Relaxed surfaces of Lu3ScO6 (R-3)

Miller indices refer to the conventional cell with roughly a = 9.3 Å, c = 10.8 Å. A slab's termination, or an adsorbate's site, needn't be the most stable one. Unless it was free, the lattice is the bulk crystal's, which may come from another functional.

A (21-31) slab with H added as an adsorbate (1 H, 36 Lu, 72 O and 12 Sc atoms, net moment 0.5 μB), relaxed in RPBE with the first 77 atoms held:
121
Lattice="13.1082 0 0 -0.6284 14.4532 0 0 0 24.1423" pbc="T T F"
Sc 12.256 14.076 6.208
O 6.4 11.981 6.502
O -0.343 12.31 6.715
O 3.474 13.84 6.795
O 10.5 13.998 6.906
O 3.133 10.419 7.046
O 9.764 10.333 7.119
O 0.724 1.001 7.271
O 5.165 4.531 7.274
O 11.736 4.499 7.276
O 2.362 6.322 7.315
O 8.93 6.284 7.302
O 5.516 7.871 7.437
O 12.082 7.854 7.448
Lu 4.546 12.125 7.417
Lu 0.147 6.017 7.615
Lu 6.688 6.019 7.611
Lu 9.915 8.231 7.743
Lu 3.347 8.298 7.696
Lu 7.716 11.01 7.72
Lu 1.199 11.076 7.821
Lu 2.808 0.339 8.012
Sc 3.246 4.476 7.963
Sc 9.782 4.468 7.967
Lu 10.896 11.933 8.007
Lu 9.353 0.357 8.107
O 7.286 0.863 8.231
Lu 6.041 2.638 8.233
Lu 12.627 2.675 8.193
O 10.31 2.343 8.302
O 3.741 2.352 8.331
O 1.12 4.117 8.584
O 7.672 4.127 8.573
O 8.796 12.593 8.747
O 8.09 8.967 8.904
O 1.558 9.069 8.884
O 5.824 10.686 8.945
O 1.828 12.682 8.937
O 12.35 10.665 9.058
Sc 6.084 8.633 9.262
Sc 12.672 8.632 9.278
O -0.084 6.529 9.713
O 6.463 6.536 9.717
O 4.07 8.145 9.815
O 10.632 8.169 9.859
O 4.653 13.168 9.9
O 3.514 4.7 9.959
O 10.085 4.697 9.957
O 11.266 13.058 10.163
O 2.558 0.522 10.324
O 9.266 0.48 10.3
O 12.456 2.05 10.263
O 5.801 2.188 10.322
Lu 6.861 0.163 10.372
Lu 3.563 2.439 10.644
Lu 10.186 2.448 10.647
Lu 7.869 5.069 10.642
Lu 0.397 0.002 10.74
Lu 1.324 5.082 10.657
Sc 2.649 12.92 10.821
Sc 9.203 12.92 10.821
Lu 5.529 11.384 10.902
Lu 4.602 6.304 10.985
Lu 11.165 6.317 11.001
Lu 2.363 8.947 10.998
Lu 8.848 8.938 10.995
O 0.124 9.198 11.32
O 3.368 10.864 11.319
O 9.768 10.906 11.343
Lu 12.172 11.223 11.271
O 6.578 9.336 11.379
O 7.139 12.782 11.48
O 2.412 6.686 11.683
O 8.949 6.689 11.685
O 0.645 12.672 11.743
O 1.856 3.241 11.828
O 8.402 3.217 11.784
O 12.562 4.828 11.928
O 6.011 4.853 11.93
Sc 6.36 2.76 12.348
Sc 12.966 2.758 12.375
O 6.676 0.716 12.57
O 0.105 0.672 12.724
O 10.948 2.363 12.743
O 4.372 2.338 12.762
O 3.225 13.243 12.805
O 9.656 13.275 12.891
O 4.801 7.254 13.063
O 11.371 7.251 13.071
O 2.185 9.023 13.305
O 8.728 9.022 13.332
Lu -0.119 8.75 13.413
O 11.744 10.536 13.423
Lu 6.4 8.706 13.454
Lu 9.652 10.996 13.531
Lu 3.113 10.991 13.646
Lu 7.494 13.87 13.638
Sc 2.684 6.901 13.682
Sc 9.242 6.914 13.674
Lu 4.783 0.337 13.842
Lu 11.273 0.424 13.87
Lu 2.588 3.089 13.95
Lu 9.101 3.161 13.902
Lu 5.776 5.362 14.031
Lu 12.345 5.368 14.033
Lu 0.995 13.665 13.982
O 0.406 3.498 14.204
O 6.951 3.516 14.194
O 3.554 5.054 14.328
O 10.108 5.08 14.326
O 7.304 6.86 14.347
O 5.186 10.381 14.288
O 0.761 6.852 14.365
O 9.3 1.042 14.521
O 2.831 0.96 14.595
O 7.941 11.863 14.679
O 1.71 11.906 14.807
O 5.645 13.534 14.894
O 12.133 13.898 15.171
Sc 6.164 11.723 15.428
H 12.064 13.415 16.005

A (21-31) slab (36 Lu, 72 O and 12 Sc atoms), relaxed in RPBE with the first 77 atoms held:
120
Lattice="13.1082 0 0 -0.6284 14.4532 0 0 0 24.1423" pbc="T T F"
Sc 12.256 14.076 6.208
O 6.4 11.981 6.502
O -0.343 12.31 6.715
O 3.474 13.84 6.795
O 10.5 13.998 6.906
O 3.133 10.419 7.046
O 9.764 10.333 7.119
O 0.724 1.001 7.271
O 5.165 4.531 7.274
O 11.736 4.499 7.276
O 2.362 6.322 7.315
O 8.93 6.284 7.302
O 5.516 7.871 7.437
O 12.082 7.854 7.448
Lu 4.546 12.125 7.417
Lu 0.147 6.017 7.615
Lu 6.688 6.019 7.611
Lu 9.915 8.231 7.743
Lu 3.347 8.298 7.696
Lu 7.716 11.01 7.72
Lu 1.199 11.076 7.821
Lu 2.808 0.339 8.012
Sc 3.246 4.476 7.963
Sc 9.782 4.468 7.967
Lu 10.896 11.933 8.007
Lu 9.353 0.357 8.107
O 7.286 0.863 8.231
Lu 6.041 2.638 8.233
Lu 12.627 2.675 8.193
O 10.31 2.343 8.302
O 3.741 2.352 8.331
O 1.12 4.117 8.584
O 7.672 4.127 8.573
O 8.796 12.593 8.747
O 8.09 8.967 8.904
O 1.558 9.069 8.884
O 5.824 10.686 8.945
O 1.828 12.682 8.937
O 12.35 10.665 9.058
Sc 6.084 8.633 9.262
Sc 12.672 8.632 9.278
O -0.084 6.529 9.713
O 6.463 6.536 9.717
O 4.07 8.145 9.815
O 10.632 8.169 9.859
O 4.653 13.168 9.9
O 3.514 4.7 9.959
O 10.085 4.697 9.957
O 11.266 13.058 10.163
O 2.558 0.522 10.324
O 9.266 0.48 10.3
O 12.456 2.05 10.263
O 5.801 2.188 10.322
Lu 6.861 0.163 10.372
Lu 3.563 2.439 10.644
Lu 10.186 2.448 10.647
Lu 7.869 5.069 10.642
Lu 0.397 0.002 10.74
Lu 1.324 5.082 10.657
Sc 2.649 12.92 10.821
Sc 9.203 12.92 10.821
Lu 5.529 11.384 10.902
Lu 4.602 6.304 10.985
Lu 11.165 6.317 11.001
Lu 2.363 8.947 10.998
Lu 8.848 8.938 10.995
O 0.124 9.198 11.32
O 3.368 10.864 11.319
O 9.768 10.906 11.343
Lu 12.172 11.223 11.271
O 6.578 9.336 11.379
O 7.139 12.782 11.48
O 2.412 6.686 11.683
O 8.949 6.689 11.685
O 0.645 12.672 11.743
O 1.856 3.241 11.828
O 8.402 3.217 11.784
O 6.009 4.857 11.93
O 12.571 4.852 11.926
Sc 6.362 2.754 12.365
Sc 12.95 2.752 12.382
O 6.685 0.721 12.585
O 0.102 0.702 12.699
O 10.943 2.419 12.738
O 3.46 13.16 12.707
O 4.367 2.317 12.759
O 9.609 13.247 12.894
O 4.806 7.269 13.058
O 11.361 7.259 13.07
O 2.185 9.035 13.311
O 8.724 9.044 13.341
Lu -0.115 8.748 13.409
Lu 6.408 8.711 13.449
O 11.748 10.523 13.412
Lu 9.681 11.029 13.536
Lu 3.118 11.047 13.63
Lu 7.51 13.907 13.635
Sc 2.68 6.91 13.679
Sc 9.253 6.917 13.676
Lu 4.725 0.311 13.822
Lu 11.32 0.374 13.923
Lu 2.578 3.088 13.947
Lu 9.12 3.155 13.898
Lu 5.779 5.369 14.028
Lu 12.346 5.367 14.031
O 0.409 3.514 14.206
O 6.952 3.532 14.195
Lu 0.756 13.713 14.232
O 3.564 5.065 14.328
O 10.104 5.102 14.34
O 0.761 6.855 14.368
O 7.298 6.888 14.366
O 5.202 10.385 14.369
O 9.272 1.053 14.524
O 2.794 0.97 14.601
O 7.906 11.844 14.737
O 1.829 12.001 14.857
O 5.638 13.53 14.926
O 12.004 13.848 15.139
Sc 6.147 11.764 15.433

A (11-23) slab (36 Lu, 72 O and 12 Sc atoms), relaxed in RPBE:
120
Lattice="13.1082 0 0 0.2095 14.8401 0 0 0 23.9102" pbc="T T F"
O 1.409 12.742 7.597
Sc 3.474 13.079 7.85
O 5.258 13.871 7.881
O 10.004 11.027 8.095
O 3.642 11.167 8.128
O 6.378 9.184 8.311
O 12.951 9.228 8.292
O 5.715 5.075 8.44
O 12.306 5.041 8.493
Lu 1.469 10.614 8.55
O 4.252 2.725 8.601
O 3.67 7.036 8.611
O 10.239 6.973 8.636
O 10.826 2.636 8.669
Lu 8.107 10.441 8.685
Lu 10.147 4.802 8.814
Lu 3.569 4.873 8.795
Lu 5.895 7.204 8.941
Lu 12.454 7.232 8.935
Sc 6.195 3.207 9.064
Sc 12.764 3.155 9.075
Lu 0.567 13.789 9.251
Lu 6.804 13.943 9.308
O 1.741 3.667 9.41
O 8.278 3.666 9.381
O 0.378 1.165 9.505
Lu 9.145 1.531 9.548
Lu 2.668 1.625 9.503
Lu 11.324 10.348 9.505
Lu 4.85 10.291 9.622
O 2.711 14.104 9.579
O 9.042 14.19 9.607
O 6.826 1.275 9.668
O 6.749 11.694 9.844
O 13.242 11.657 9.884
O 2.623 9.66 10.211
O 9.127 9.538 10.285
O 0.988 6.85 10.394
O 7.558 6.778 10.397
Sc 2.995 7.618 10.449
Sc 9.602 7.508 10.491
O 5.067 8.243 10.734
O 11.617 8.247 10.729
O 3.472 5.443 10.903
O 10.053 5.38 10.92
O 12.605 3.447 11.104
O 6.003 3.524 11.087
O 12.34 13.969 11.174
Lu 1.308 4.818 11.335
O 5.798 14.007 11.287
O 10.094 1.204 11.399
O 3.528 1.267 11.367
Lu 7.881 4.756 11.353
O 10.873 11.521 11.496
O 4.356 11.562 11.481
Lu 10.058 13.681 11.472
Lu 3.564 13.701 11.583
Lu 12.375 1.276 11.693
Lu 5.806 1.367 11.718
Sc 6.345 12.044 11.955
Sc 12.899 12.044 11.955
Lu 6.673 7.881 12.193
Lu 13.213 7.972 12.217
Lu 9.125 10.387 12.328
Lu 2.631 10.407 12.438
O 8.334 12.526 12.429
O 1.816 12.567 12.414
O 2.386 8.044 12.511
O 8.952 7.98 12.543
Lu 11.172 4.429 12.575
Lu 4.598 4.491 12.558
O 6.892 10.081 12.623
O 0.349 10.119 12.736
O 6.477 5.724 12.824
O 12.983 5.8 12.806
O 9.008 3.804 13.008
O 2.427 3.868 12.99
O 0.863 1.001 13.181
O 7.412 1.005 13.176
Sc 2.878 1.74 13.42
Sc 9.485 1.63 13.461
O 11.491 2.398 13.516
O 4.922 2.469 13.513
O 3.562 14.549 13.625
O 10.066 14.428 13.7
O 12.555 12.431 14.026
O 5.94 12.394 14.066
O 5.654 7.972 14.243
O 3.647 9.898 14.303
O 9.979 9.984 14.331
Lu 7.84 13.797 14.289
Lu 9.812 7.622 14.408
Lu 3.335 7.717 14.363
O 12.102 8.083 14.405
Lu 1.365 13.74 14.405
O 4.202 5.582 14.53
O 10.739 5.581 14.5
Lu 5.886 10.145 14.602
Lu 12.122 10.299 14.659
Sc 6.285 6.04 14.846
Sc 12.824 6.092 14.835
Lu 6.585 2.044 14.969
Lu 13.134 2.016 14.975
Lu 2.333 4.446 15.096
Lu 8.911 4.375 15.115
O 1.654 6.612 15.241
Lu 4.582 13.647 15.225
O 8.81 2.212 15.3
O 2.241 2.274 15.275
O 8.227 6.523 15.31
O 0.174 4.207 15.418
Lu 11.221 13.474 15.36
O 6.765 4.172 15.47
O 12.637 0.02 15.618
O 6.102 0.063 15.599
O 9.047 12.921 15.782
O 2.685 13.061 15.815
O 7.431 10.216 16.029
Sc 9.215 11.009 16.06
O 11.28 11.346 16.314

A (11-23) slab with H added as an adsorbate (1 H, 36 Lu, 72 O and 12 Sc atoms), relaxed in RPBE with the first 75 atoms held:
121
Lattice="13.1082 0 0 0.2095 14.8401 0 0 0 23.9102" pbc="T T F"
O 1.409 12.742 6.347
Sc 3.474 13.079 6.6
O 5.258 13.871 6.631
O 10.004 11.027 6.845
O 3.642 11.167 6.878
O 12.951 9.228 7.042
O 6.378 9.184 7.061
O 12.306 5.041 7.243
O 5.715 5.075 7.19
Lu 1.469 10.614 7.3
O 10.826 2.636 7.419
O 4.252 2.725 7.351
O 3.67 7.036 7.361
O 10.239 6.973 7.386
Lu 8.107 10.441 7.435
Lu 3.569 4.873 7.545
Lu 10.147 4.802 7.564
Lu 5.895 7.204 7.691
Lu 12.454 7.232 7.685
Sc 6.195 3.207 7.814
Sc 12.764 3.155 7.825
Lu 0.567 13.789 8.001
O 8.278 3.666 8.131
Lu 6.804 13.943 8.058
O 1.741 3.667 8.16
O 0.378 1.165 8.255
Lu 9.145 1.531 8.298
Lu 2.668 1.625 8.253
Lu 11.324 10.348 8.255
O 2.711 14.104 8.329
O 6.826 1.275 8.418
Lu 4.85 10.291 8.372
O 9.042 14.19 8.357
O 6.749 11.694 8.594
O 13.242 11.657 8.634
O 9.127 9.538 9.035
O 2.623 9.66 8.961
O 0.988 6.85 9.144
O 7.558 6.778 9.147
Sc 9.602 7.508 9.241
Sc 2.995 7.618 9.199
O 5.067 8.243 9.484
O 11.617 8.247 9.479
O 3.472 5.443 9.653
O 10.053 5.38 9.67
O 6.003 3.524 9.837
O 12.605 3.447 9.854
O 12.34 13.969 9.924
O 5.798 14.007 10.037
O 10.094 1.204 10.149
O 3.528 1.267 10.117
Lu 1.308 4.818 10.085
Lu 7.881 4.756 10.103
O 10.873 11.521 10.246
O 4.356 11.562 10.231
Lu 10.058 13.681 10.222
Lu 3.564 13.701 10.333
Lu 12.375 1.276 10.443
Lu 5.806 1.367 10.468
Sc 6.345 12.044 10.705
Sc 12.899 12.044 10.705
Lu 6.673 7.881 10.943
Lu 13.213 7.972 10.967
Lu 9.125 10.387 11.078
Lu 2.631 10.407 11.188
O 8.334 12.526 11.179
O 1.816 12.567 11.164
Lu 11.172 4.429 11.325
Lu 4.598 4.491 11.308
O 2.386 8.044 11.261
O 8.952 7.98 11.293
O 6.892 10.081 11.373
O 0.349 10.119 11.486
O 6.477 5.724 11.574
O 12.983 5.8 11.556
O 2.427 3.837 11.742
O 9.012 3.79 11.763
O 0.855 0.943 11.946
O 7.413 1.001 11.93
Sc 9.484 1.646 12.204
Sc 2.89 1.756 12.179
O 4.915 2.445 12.275
O 11.505 2.385 12.271
O 10.068 14.424 12.45
O 3.515 14.492 12.452
O 5.942 12.418 12.817
O 12.593 12.476 12.768
O 5.644 7.977 13.001
Lu 7.897 13.791 13.021
Lu 3.329 7.72 13.121
O 12.108 8.081 13.103
O 3.639 9.937 13.069
O 9.979 9.989 13.091
Lu 1.287 13.815 13.057
Lu 9.825 7.618 13.167
O 4.192 5.583 13.263
O 10.742 5.57 13.252
Lu 5.89 10.129 13.352
Lu 12.132 10.282 13.4
Sc 6.284 6.035 13.6
Sc 12.817 6.1 13.597
Lu 13.123 2.041 13.747
Lu 6.6 2.053 13.723
Lu 8.921 4.385 13.882
Lu 2.334 4.457 13.858
O 8.807 2.202 14.049
O 2.227 2.26 14.022
O 8.219 6.506 14.035
O 1.656 6.601 13.986
Lu 4.679 13.658 13.974
Lu 11.216 13.466 14.128
O 0.178 4.203 14.175
O 6.76 4.162 14.219
O 6.096 0.052 14.348
O 12.68 0.003 14.378
O 9.058 12.921 14.547
O 2.651 13.114 14.728
O 7.41 10.275 14.785
Sc 9.225 10.987 14.816
O 11.314 11.397 15.034
H 2.286 12.79 15.563

A (11-23) slab with H added as an adsorbate (1 H, 36 Lu, 72 O and 12 Sc atoms, net moment 0.7 μB), relaxed in RPBE with the first 75 atoms held:
121
Lattice="13.1082 0 0 0.2095 14.8401 0 0 0 23.9102" pbc="T T F"
O 1.409 12.742 6.347
Sc 3.474 13.079 6.6
O 5.258 13.871 6.631
O 10.004 11.027 6.845
O 3.642 11.167 6.878
O 12.951 9.228 7.042
O 6.378 9.184 7.061
O 12.306 5.041 7.243
O 5.715 5.075 7.19
Lu 1.469 10.614 7.3
O 10.826 2.636 7.419
O 4.252 2.725 7.351
O 3.67 7.036 7.361
O 10.239 6.973 7.386
Lu 8.107 10.441 7.435
Lu 3.569 4.873 7.545
Lu 10.147 4.802 7.564
Lu 5.895 7.204 7.691
Lu 12.454 7.232 7.685
Sc 6.195 3.207 7.814
Sc 12.764 3.155 7.825
Lu 0.567 13.789 8.001
O 8.278 3.666 8.131
Lu 6.804 13.943 8.058
O 1.741 3.667 8.16
O 0.378 1.165 8.255
Lu 9.145 1.531 8.298
Lu 2.668 1.625 8.253
Lu 11.324 10.348 8.255
O 2.711 14.104 8.329
O 6.826 1.275 8.418
Lu 4.85 10.291 8.372
O 9.042 14.19 8.357
O 6.749 11.694 8.594
O 13.242 11.657 8.634
O 9.127 9.538 9.035
O 2.623 9.66 8.961
O 0.988 6.85 9.144
O 7.558 6.778 9.147
Sc 9.602 7.508 9.241
Sc 2.995 7.618 9.199
O 5.067 8.243 9.484
O 11.617 8.247 9.479
O 3.472 5.443 9.653
O 10.053 5.38 9.67
O 6.003 3.524 9.837
O 12.605 3.447 9.854
O 12.34 13.969 9.924
O 5.798 14.007 10.037
O 10.094 1.204 10.149
O 3.528 1.267 10.117
Lu 1.308 4.818 10.085
Lu 7.881 4.756 10.103
O 10.873 11.521 10.246
O 4.356 11.562 10.231
Lu 10.058 13.681 10.222
Lu 3.564 13.701 10.333
Lu 12.375 1.276 10.443
Lu 5.806 1.367 10.468
Sc 6.345 12.044 10.705
Sc 12.899 12.044 10.705
Lu 6.673 7.881 10.943
Lu 13.213 7.972 10.967
Lu 9.125 10.387 11.078
Lu 2.631 10.407 11.188
O 8.334 12.526 11.179
O 1.816 12.567 11.164
Lu 11.172 4.429 11.325
Lu 4.598 4.491 11.308
O 2.386 8.044 11.261
O 8.952 7.98 11.293
O 6.892 10.081 11.373
O 0.349 10.119 11.486
O 6.477 5.724 11.574
O 12.983 5.8 11.556
O 2.425 3.835 11.738
O 9.011 3.787 11.759
O 0.854 0.943 11.946
O 7.411 0.998 11.93
Sc 9.48 1.641 12.206
Sc 2.89 1.756 12.18
O 4.913 2.444 12.273
O 11.504 2.381 12.269
O 10.065 14.422 12.449
O 3.514 14.495 12.449
O 5.933 12.418 12.812
O 12.598 12.481 12.761
O 5.633 7.976 13
Lu 7.908 13.776 13.032
Lu 3.322 7.721 13.12
O 12.115 8.077 13.051
O 3.626 9.937 13.079
O 9.991 10.011 13.07
Lu 1.283 13.817 13.057
Lu 9.83 7.625 13.196
O 4.182 5.583 13.258
O 10.739 5.568 13.253
Lu 5.886 10.131 13.343
Lu 12.128 10.274 13.402
Sc 6.28 6.032 13.597
Sc 12.804 6.112 13.603
Lu 6.603 2.049 13.722
Lu 13.121 2.04 13.745
Lu 2.321 4.46 13.848
Lu 8.917 4.389 13.878
O 8.806 2.202 14.049
O 2.227 2.264 14.023
O 8.205 6.493 14.01
O 1.652 6.608 13.995
Lu 4.679 13.665 13.972
Lu 11.217 13.457 14.132
O 0.172 4.204 14.164
O 6.749 4.156 14.219
O 6.098 0.049 14.354
O 12.685 0.003 14.382
O 9.068 12.899 14.55
O 2.655 13.125 14.738
O 7.4 10.298 14.766
Sc 9.242 10.948 14.824
O 11.339 11.417 15.023
H 2.278 12.866 15.59

A (11-23) slab with H added as an adsorbate (1 H, 36 Lu, 72 O and 12 Sc atoms, net moment 1 μB), relaxed in RPBE with the first 75 atoms held:
121
Lattice="13.1082 0 0 0.2095 14.8401 0 0 0 23.9102" pbc="T T F"
O 1.409 12.742 6.347
Sc 3.474 13.079 6.6
O 5.258 13.871 6.631
O 10.004 11.027 6.845
O 3.642 11.167 6.878
O 12.951 9.228 7.042
O 6.378 9.184 7.061
O 12.306 5.041 7.243
O 5.715 5.075 7.19
Lu 1.469 10.614 7.3
O 10.826 2.636 7.419
O 4.252 2.725 7.351
O 3.67 7.036 7.361
O 10.239 6.973 7.386
Lu 8.107 10.441 7.435
Lu 3.569 4.873 7.545
Lu 10.147 4.802 7.564
Lu 5.895 7.204 7.691
Lu 12.454 7.232 7.685
Sc 6.195 3.207 7.814
Sc 12.764 3.155 7.825
Lu 0.567 13.789 8.001
O 8.278 3.666 8.131
Lu 6.804 13.943 8.058
O 1.741 3.667 8.16
O 0.378 1.165 8.255
Lu 9.145 1.531 8.298
Lu 2.668 1.625 8.253
Lu 11.324 10.348 8.255
O 2.711 14.104 8.329
O 6.826 1.275 8.418
Lu 4.85 10.291 8.372
O 9.042 14.19 8.357
O 6.749 11.694 8.594
O 13.242 11.657 8.634
O 9.127 9.538 9.035
O 2.623 9.66 8.961
O 0.988 6.85 9.144
O 7.558 6.778 9.147
Sc 9.602 7.508 9.241
Sc 2.995 7.618 9.199
O 5.067 8.243 9.484
O 11.617 8.247 9.479
O 3.472 5.443 9.653
O 10.053 5.38 9.67
O 6.003 3.524 9.837
O 12.605 3.447 9.854
O 12.34 13.969 9.924
O 5.798 14.007 10.037
O 10.094 1.204 10.149
O 3.528 1.267 10.117
Lu 1.308 4.818 10.085
Lu 7.881 4.756 10.103
O 10.873 11.521 10.246
O 4.356 11.562 10.231
Lu 10.058 13.681 10.222
Lu 3.564 13.701 10.333
Lu 12.375 1.276 10.443
Lu 5.806 1.367 10.468
Sc 6.345 12.044 10.705
Sc 12.899 12.044 10.705
Lu 6.673 7.881 10.943
Lu 13.213 7.972 10.967
Lu 9.125 10.387 11.078
Lu 2.631 10.407 11.188
O 8.334 12.526 11.179
O 1.816 12.567 11.164
Lu 11.172 4.429 11.325
Lu 4.598 4.491 11.308
O 2.386 8.044 11.261
O 8.952 7.98 11.293
O 6.892 10.081 11.373
O 0.349 10.119 11.486
O 6.477 5.724 11.574
O 12.983 5.8 11.556
O 2.428 3.859 11.737
O 9.008 3.799 11.761
O 0.867 0.992 11.928
O 7.412 0.994 11.925
Sc 9.476 1.64 12.209
Sc 2.879 1.74 12.166
O 11.49 2.388 12.263
O 4.924 2.465 12.264
O 3.577 14.545 12.374
O 10.052 14.421 12.468
O 12.575 12.432 12.77
O 5.956 12.362 12.851
O 5.649 7.983 13.016
O 12.125 8.078 13.049
O 3.648 9.9 13.045
Lu 3.316 7.684 13.114
O 10.004 10.039 13.076
Lu 7.873 13.777 13.061
Lu 9.837 7.619 13.214
Lu 1.374 13.737 13.155
O 4.186 5.588 13.261
O 10.741 5.571 13.274
Lu 5.786 10.143 13.29
Lu 12.172 10.267 13.393
Sc 6.28 6.015 13.594
Sc 12.813 6.096 13.594
Lu 6.588 2.033 13.721
Lu 13.132 2.011 13.721
Lu 2.323 4.434 13.847
Lu 8.911 4.379 13.878
O 8.805 2.206 14.047
O 2.242 2.264 14.023
O 8.196 6.504 14.021
O 1.652 6.609 14.004
Lu 4.592 13.654 13.98
O 0.178 4.2 14.144
Lu 11.233 13.475 14.094
O 6.751 4.157 14.23
O 6.129 0.044 14.359
O 12.647 0.01 14.365
O 9.048 12.8 14.537
O 2.704 13.046 14.558
O 7.326 10.124 14.931
Sc 9.433 10.919 14.865
O 11.355 11.387 15.049
H 7.418 9.262 15.379
